Relaxed structures from a DFT study of an ordered monolayer of the alcohol C12H26O (R-OH → RO* + H*, R = dodecyl, H* on a surface anion) on bare monoclinic WO3(001)

They can include metastable forms, forms that only their symmetry keeps from distorting, and reference structures, such as a clean host or a free molecule. Many lattices were held, and may come from another functional. Learned potentials proposed many of the starting structures, and made any amorphous part.

A slab (24 C, 52 H, 50 O and 16 W atoms), relaxed in rev-vdW-DF2 with the first 32 atoms held:
142
Lattice="5.1873 5.2081 0 -5.2289 5.2081 0 0 0 54" pbc="T T F"
O -1.098 1.441 1.007
O -0.805 6.32 1
O -2.29 4.812 2.746
O 2.88 4.854 2.699
W -1.08 6.256 2.661
W 4.048 6.331 2.661
O -4.856 5.127 2.781
O -2.564 7.489 2.782
O 0.109 2.528 3.24
O 0.368 5.108 3.168
O 2.628 7.508 3.171
O 0.051 7.768 3.194
W 1.564 3.659 3.407
W -3.744 3.763 3.408
O 4.067 5.947 4.964
O -1.424 6.228 4.975
O 1.916 3.687 5.095
O -3.694 4.072 5.104
W -1.072 1.102 6.664
O 0.459 2.131 6.727
O -2.209 2.538 6.728
O 0.05 4.708 6.725
W -1.014 6.202 6.665
O 0.395 7.387 6.666
O 2.626 5.152 7.223
O -2.19 7.699 7.233
O -0.018 9.959 7.222
W 1.601 3.622 7.293
W -3.709 3.694 7.293
O -2.533 5.107 7.284
O -0.984 1.367 8.868
O -0.675 6.237 8.857
O 1.206 3.556 9.013
O 1.492 8.445 8.999
O 3.131 4.636 10.527
O -2.035 4.586 10.585
O -4.63 5.116 10.644
W -1.008 6.137 10.596
W 4.219 6.143 10.59
O -2.538 7.241 10.691
O 0.57 5.137 11.065
O 2.681 7.223 11.112
O 0.101 2.469 11.224
W 1.605 3.565 11.162
O 0.032 7.724 11.162
W 1.589 8.744 11.16
O 4.18 5.732 12.762
O -1.291 5.966 12.761
O 2.001 3.656 12.885
O -3.468 3.93 12.883
O 0.095 2.488 14.38
O 0.039 7.737 14.418
W -0.977 0.984 14.473
W -0.999 6.215 14.49
O 2.646 7.238 14.533
O 0.526 5.105 14.695
O -2.574 7.208 14.853
O -4.692 5.113 14.988
W -3.561 3.595 15.051
W 1.63 3.58 15.06
O -2.03 4.647 15.187
O 3.124 4.692 15.212
O -0.861 1.548 16.691
O 1.171 3.311 16.736
O -0.714 6.655 16.714
O 1.35 8.333 16.722
H -0.143 2.239 16.794
H 0.053 7.293 16.816
H -0.365 10.077 17.402
H -0.31 4.772 17.51
H -2.784 5.19 17.652
H 2.386 5.211 17.674
C -0.715 5.737 17.848
C 4.441 5.807 17.796
C -2.101 5.555 18.435
C 3.091 5.564 18.443
H -0.024 1.024 18.515
H -0.02 6.154 18.597
H -2.496 6.524 18.793
H 2.692 6.515 18.84
H -1.466 3.645 19.22
H -1.477 8.841 19.157
H 1.279 3.591 19.296
H 1.243 8.8 19.284
C -2.026 4.533 19.576
C 3.21 4.515 19.552
C 1.865 4.05 20.113
C -3.378 4.062 20.11
H -3.978 4.931 20.446
H 3.837 4.912 20.375
H -1.426 4.953 20.408
H 1.281 4.924 20.462
H 0.197 1.938 20.915
H 0.157 7.138 20.914
H -2.536 7.438 20.946
H 2.651 7.464 20.953
C 2.021 3.053 21.262
C 1.965 8.278 21.263
C 0.703 2.456 21.755
C 0.655 7.664 21.754
H 0.016 3.268 22.064
H 2.536 3.548 22.109
H -2.717 3.574 22.111
H -0.043 8.467 22.062
H -0.91 5.494 22.583
H 4.301 5.507 22.576
H -3.621 5.894 22.612
H 1.581 5.906 22.613
C 0.897 1.48 22.915
C 0.862 6.692 22.916
C -0.396 0.834 23.414
C -0.423 6.036 23.419
H -1.108 1.622 23.725
H -1.142 6.818 23.729
H 1.385 2.012 23.756
H 1.346 7.231 23.754
H 3.263 3.85 24.244
H -1.935 3.837 24.255
H 0.543 4.294 24.265
H 0.514 9.501 24.26
C -0.185 5.068 24.578
C 5.019 5.071 24.573
C -1.458 4.393 25.086
C 3.741 4.403 25.077
H 0.315 0.402 25.411
H -2.189 5.166 25.391
H 3.013 5.179 25.38
H 0.296 5.612 25.415
H 2.201 2.217 25.941
H -0.488 2.662 25.944
H -0.528 7.876 25.939
H 2.201 7.41 25.956
C -1.252 8.654 26.246
C -1.214 3.437 26.254
C 2.693 2.787 26.747
C -2.493 2.773 26.761
H -3.216 3.525 27.119
H 1.971 3.542 27.101
H -0.73 3.991 27.08
H -0.77 9.207 27.074
H -2.342 7.298 27.578
H 2.896 7.284 27.59

A slab (24 C, 52 H, 50 O and 16 W atoms), relaxed in rev-vdW-DF2 with the first 32 atoms held:
142
Lattice="5.1873 5.2081 0 -5.2289 5.2081 0 0 0 54" pbc="T T F"
O -1.098 1.441 1.007
O -0.805 6.32 1
O -2.29 4.812 2.746
O 2.88 4.854 2.699
W -1.08 6.256 2.661
W 4.048 6.331 2.661
O -4.856 5.127 2.781
O -2.564 7.489 2.782
O 0.109 2.528 3.24
O 0.368 5.108 3.168
O 2.628 7.508 3.171
O 0.051 7.768 3.194
W 1.564 3.659 3.407
W -3.744 3.763 3.408
O 4.067 5.947 4.964
O -1.424 6.228 4.975
O 1.916 3.687 5.095
O -3.694 4.072 5.104
W -1.072 1.102 6.664
O 0.459 2.131 6.727
O -2.209 2.538 6.728
O 0.05 4.708 6.725
W -1.014 6.202 6.665
O 0.395 7.387 6.666
O 2.626 5.152 7.223
O -2.19 7.699 7.233
O -0.018 9.959 7.222
W 1.601 3.622 7.293
W -3.709 3.694 7.293
O -2.533 5.107 7.284
O -0.984 1.367 8.868
O -0.675 6.237 8.857
O 1.191 3.571 9.011
O 1.494 8.447 8.999
O 3.115 4.64 10.514
O -2.042 4.593 10.601
W 4.211 6.139 10.587
W -1.035 6.162 10.591
O -2.556 7.248 10.638
O -4.638 5.112 10.651
O 0.547 5.138 11.11
O 2.674 7.221 11.106
O 0.096 2.467 11.228
W 1.583 3.58 11.159
O 0.023 7.726 11.152
W 1.588 8.744 11.163
O 4.16 5.73 12.743
O -1.355 6.038 12.763
O 2.048 3.61 12.869
O -3.479 3.906 12.89
O 0.675 1.928 14.411
O 0.596 7.182 14.383
W -0.845 0.886 14.466
O 0.17 4.524 14.536
W -0.886 6.076 14.469
O -1.969 2.404 14.576
W 1.747 3.501 15.049
O -1.968 7.599 14.971
O 0.126 9.751 14.954
W -3.486 3.485 15.064
O -2.37 4.986 15.2
O 2.781 5.051 15.152
O -0.597 1.277 16.686
O 1.289 3.227 16.725
O -0.361 6.188 16.673
O 1.528 8.2 16.739
H 0.119 1.94 16.902
H 0.295 6.882 16.951
H 4.31 4.512 17.208
H -1.019 4.347 17.261
H -2.773 6.217 17.576
C -0.84 5.32 17.738
C 4.384 5.48 17.724
H 2.329 6.018 17.768
H 0.093 0.254 18.367
C -2.108 5.856 18.381
H -0.021 5.197 18.469
C 3.123 5.804 18.503
H -1.405 2.611 18.94
H -2.627 5.002 18.857
H -1.307 7.789 18.963
H 2.81 4.899 19.054
H 1.484 2.805 19.211
H 1.365 7.909 19.269
C -1.876 6.954 19.418
C 3.296 6.976 19.468
C 2.048 2.282 20.007
C 1.981 7.464 20.073
H -1.237 6.555 20.23
H 1.414 1.43 20.324
H -1.195 1.47 20.277
H 1.407 6.601 20.463
H 0.475 4.403 20.829
H 0.37 9.62 20.845
H 2.975 4.01 20.938
H -2.326 4.077 20.856
C 2.246 3.218 21.199
C -3.01 3.274 21.196
C 0.948 3.867 21.677
C 0.873 9.106 21.69
H -2.492 2.786 22.045
H 0.226 3.079 21.971
H -2.521 7.866 22.035
H 0.178 8.306 22.01
H -0.673 0.841 22.516
H 1.874 5.619 22.546
H -3.405 5.679 22.519
H -0.621 6.028 22.476
C 1.149 4.836 22.841
C -4.107 4.883 22.839
C -0.169 0.311 23.349
C -0.143 5.494 23.322
H -0.864 4.711 23.627
H 1.62 4.296 23.686
H -3.603 4.36 23.676
H 4.316 4.724 23.666
H 0.765 2.074 24.185
H -1.731 2.462 24.197
H 0.785 7.257 24.167
H -1.704 7.66 24.157
C 0.058 1.284 24.506
C 0.074 6.468 24.48
C -1.224 1.93 25.027
C -1.214 7.115 24.988
H 0.561 0.752 25.337
H 0.567 5.935 25.317
H -1.927 6.325 25.293
H 3.259 6.349 25.353
H -0.288 3.696 25.849
H -0.283 8.866 25.848
H -2.8 4.086 25.894
H 2.438 4.062 25.863
C -0.987 2.906 26.18
C -0.99 8.074 26.157
C -2.277 3.541 26.698
C 2.944 3.499 26.665
H -0.476 2.375 27.005
H 2.239 2.729 27.019
H -0.494 7.53 26.982
H 2.216 7.983 27.08
H 3.129 4.196 27.497
H -2.081 4.256 27.514

A slab (24 C, 52 H, 50 O and 16 W atoms), relaxed in rev-vdW-DF2 with the first 32 atoms held:
142
Lattice="5.1873 5.2081 0 -5.2289 5.2081 0 0 0 54" pbc="T T F"
O -1.098 1.441 1.007
O -0.805 6.32 1
O -2.29 4.812 2.746
O 2.88 4.854 2.699
W -1.08 6.256 2.661
W 4.048 6.331 2.661
O -4.856 5.127 2.781
O -2.564 7.489 2.782
O 0.109 2.528 3.24
O 0.368 5.108 3.168
O 2.628 7.508 3.171
O 0.051 7.768 3.194
W 1.564 3.659 3.407
W -3.744 3.763 3.408
O 4.067 5.947 4.964
O -1.424 6.228 4.975
O 1.916 3.687 5.095
O -3.694 4.072 5.104
W -1.072 1.102 6.664
O 0.459 2.131 6.727
O -2.209 2.538 6.728
O 0.05 4.708 6.725
W -1.014 6.202 6.665
O 0.395 7.387 6.666
O 2.626 5.152 7.223
O -2.19 7.699 7.233
O -0.018 9.959 7.222
W 1.601 3.622 7.293
W -3.709 3.694 7.293
O -2.533 5.107 7.284
O -0.984 1.367 8.868
O -0.675 6.237 8.857
O 1.185 3.576 9.009
O 1.491 8.446 8.998
O 3.11 4.641 10.511
O -2.046 4.591 10.597
W 4.209 6.137 10.587
W -1.045 6.163 10.591
O -2.561 7.249 10.621
O -4.642 5.108 10.65
O 0.537 5.135 11.126
O 2.669 7.218 11.1
O 0.094 2.464 11.226
W 1.578 3.581 11.159
O 0.019 7.724 11.154
W 1.584 8.739 11.159
O 4.152 5.734 12.74
O -1.396 6.057 12.765
O 2.06 3.591 12.864
O -3.471 3.902 12.885
O 0.664 1.922 14.422
O 0.577 7.177 14.36
W -0.85 0.865 14.468
O 0.163 4.524 14.474
W -0.899 6.07 14.465
O -1.983 2.389 14.572
O 0.119 9.732 14.92
W -3.489 3.475 15.044
W 1.726 3.5 15.042
O -1.995 7.581 15.018
O 2.773 5.046 15.146
O -2.372 4.969 15.217
O -0.53 1.26 16.674
O 1.227 3.297 16.716
O -0.279 6.148 16.654
O 1.493 8.172 16.714
H 0.396 6.872 16.816
H 0.113 2.006 16.859
H -1.945 5.338 17.521
H 2.978 5.642 17.505
H -1.967 7.863 17.74
C -1.071 5.92 17.85
C 3.919 6.087 17.864
H -1.911 2.892 18.074
H 4.495 5.304 18.393
H -0.471 5.289 18.534
C -1.498 7.223 18.505
C -1.533 2.095 18.733
H -0.608 7.763 18.883
H -0.59 2.457 19.181
H -3.331 6.366 19.266
H 1.65 3.628 19.399
H 1.784 6.438 19.399
H -3.631 3.69 19.565
C -2.494 6.989 19.642
C 2.612 7.04 19.823
C 2.168 3.082 20.212
C 2.037 8.338 20.391
H 2.998 3.736 20.541
H -2.018 6.402 20.452
H 3.046 6.428 20.638
H -2.327 3.774 20.756
H -0.011 4.61 21.03
H 0.429 2.124 21.081
H 0.238 7.419 21.172
H -0.144 9.904 21.177
C 1.207 2.855 21.379
C 1.029 8.115 21.516
C 0.53 4.133 21.873
C 0.381 9.406 22.017
H 1.752 2.381 22.218
H 1.3 4.864 22.186
H -4.019 4.906 22.341
H 1.529 7.605 22.362
H -1.208 3.154 22.715
H -1.675 5.637 22.687
H -1.38 8.457 22.843
H 3.43 5.738 22.854
C -0.442 3.89 23.027
C -0.599 9.172 23.166
C -1.131 5.16 23.527
C 3.968 5.239 23.685
H -0.366 5.894 23.844
H 0.102 3.416 23.868
H -0.44 0.747 24.01
H -0.064 8.674 24
H -2.874 4.18 24.358
H -3.34 6.655 24.361
H 2.219 4.266 24.505
H 1.794 6.758 24.53
C -2.103 4.908 24.679
C 2.994 4.984 24.836
C -2.782 6.177 25.191
C 2.323 6.252 25.362
H -1.562 4.422 25.515
H -2.01 6.91 25.496
H 3.532 4.484 25.666
H 3.097 6.964 25.706
H 0.258 2.495 26.069
H -4.509 5.204 26.053
H 0.557 5.284 26.149
H 0.138 7.791 26.219
C -3.734 5.93 26.361
C 1.335 5.988 26.499
C 0.832 2.001 26.871
C 0.678 7.264 27.025
H 1.586 2.723 27.227
H -3.176 5.446 27.185
H 1.861 5.473 27.325
H 1.432 7.962 27.425
H 0.139 1.799 27.703
H -0.045 7.051 27.828

A slab (12 C, 26 H, 49 O and 16 W atoms), relaxed in rev-vdW-DF2 with the first 32 atoms held:
103
Lattice="5.1873 5.2081 0 -5.2289 5.2081 0 0 0 54" pbc="T T F"
O -1.098 1.441 1.007
O -0.805 6.32 1
O -2.29 4.812 2.746
O 2.88 4.854 2.699
W -1.08 6.256 2.661
W 4.048 6.331 2.661
O -4.856 5.127 2.781
O -2.564 7.489 2.782
O 0.109 2.528 3.24
O 0.368 5.108 3.168
O 2.628 7.508 3.171
O 0.051 7.768 3.194
W 1.564 3.659 3.407
W -3.744 3.763 3.408
O 4.067 5.947 4.964
O -1.424 6.228 4.975
O 1.916 3.687 5.095
O -3.694 4.072 5.104
W -1.072 1.102 6.664
O 0.459 2.131 6.727
O -2.209 2.538 6.728
O 0.05 4.708 6.725
W -1.014 6.202 6.665
O 0.395 7.387 6.666
O 2.626 5.152 7.223
O -2.19 7.699 7.233
O -0.018 9.959 7.222
W 1.601 3.622 7.293
W -3.709 3.694 7.293
O -2.533 5.107 7.284
O -0.984 1.367 8.868
O -0.675 6.237 8.857
O 1.182 3.594 9.01
O 1.503 8.457 9.001
O 3.096 4.661 10.543
O -2.057 4.617 10.639
W 4.217 6.147 10.591
W -1.061 6.199 10.578
O -2.574 7.277 10.598
O -4.648 5.113 10.659
O 0.51 5.151 11.148
O 2.675 7.228 11.127
O 0.013 7.735 11.136
O 0.081 2.474 11.223
W 1.559 3.61 11.169
W 1.59 8.746 11.19
O -1.451 6.163 12.745
O 4.193 5.722 12.788
O 2.011 3.592 12.879
O -3.517 3.878 12.919
W -1.025 6.148 14.442
O 0.616 1.975 14.479
O 0.109 4.625 14.545
W 4.319 6.037 14.526
O -1.999 2.383 14.616
O 0.503 7.198 14.606
W 1.611 3.542 15.087
O 2.744 5.041 15.115
O -2.052 7.597 15.102
O 0.151 9.785 15.057
W -3.461 3.447 15.175
O -2.363 5.01 15.231
O -0.717 1.329 16.78
O 1.134 3.39 16.757
H -0.207 2.177 16.878
O 1.704 8.273 16.854
H -1.207 9.153 16.968
H -4.438 5.356 17.649
H -1.574 6.998 17.815
C -0.252 0.44 17.859
C 4.03 4.441 17.95
H 2.994 4.769 18.153
H -1.994 4.601 18.599
H -0.272 1.04 18.785
H 0.322 8.377 18.808
C -1.564 7.327 18.874
C -0.741 8.615 18.981
H -2.622 7.539 19.126
H -0.004 5.942 19.433
H 2.772 7.359 19.485
C -1.903 4.921 19.656
C -1.04 6.182 19.74
H -2.931 5.163 19.991
H -0.813 9.024 20.006
H -0.363 3.471 20.116
C -2.282 2.535 20.516
C -1.364 3.76 20.494
H 2.357 4.99 20.473
H -0.979 6.512 20.795
H 1.898 8.055 20.852
H -0.77 1.091 21.105
H 1.999 2.64 21.427
C 3.409 6.625 21.431
H -1.205 4.109 21.533
C 2.478 5.412 21.49
H 1.468 5.741 21.799
H 3.995 4.025 22.17
C 2.064 3.079 22.437
C 2.962 4.316 22.441
H -1.643 1.82 22.453
H 1.038 3.333 22.75
H -2.789 7.508 23.118
H 3.026 4.728 23.465
